Relaxed structures from a DFT study of gaseous IrH(CO)3; name: tricarbonylhydridoiridium

They can include metastable forms and fragments. An ion may have rearranged or come apart. Learned potentials proposed many of the starting structures.

The neutral form of IrH(CO)3 (3 C, 1 H, 1 Ir and 3 O atoms, singlet), relaxed in ωB97X-D3(BJ):
8
pbc="F F F"
Ir -0.071 -0.248 -0.05
H -0.524 -1.803 -0.354
C 0.461 1.573 0.307
O 0.774 2.645 0.518
C 0.902 -1.051 1.408
O 1.452 -1.571 2.249
C -1.169 0.14 -1.586
O -1.825 0.314 -2.492

The cation of IrH(CO)3 (3 C, 1 H, 1 Ir and 3 O atoms, charge +1, doublet), relaxed in ωB97X-D3(BJ):
8
pbc="F F F"
Ir -0.079 -0.282 -0.059
H -0.501 -1.796 -0.377
C 0.464 1.669 0.352
O 0.755 2.725 0.577
C 0.924 -1.112 1.432
O 1.471 -1.632 2.258
C -1.196 0.126 -1.642
O -1.838 0.303 -2.541

The anion of IrH(CO)3 (3 C, 1 H, 1 Ir and 3 O atoms, charge -1, doublet), relaxed in ωB97X-D3(BJ):
8
pbc="F F F"
Ir -0.054 -0.238 -0.058
H -0.412 -1.816 -0.441
C 0.359 1.559 0.376
O 0.611 2.655 0.64
C 0.914 -1.041 1.368
O 1.489 -1.579 2.221
C -1.123 0.14 -1.584
O -1.784 0.32 -2.522
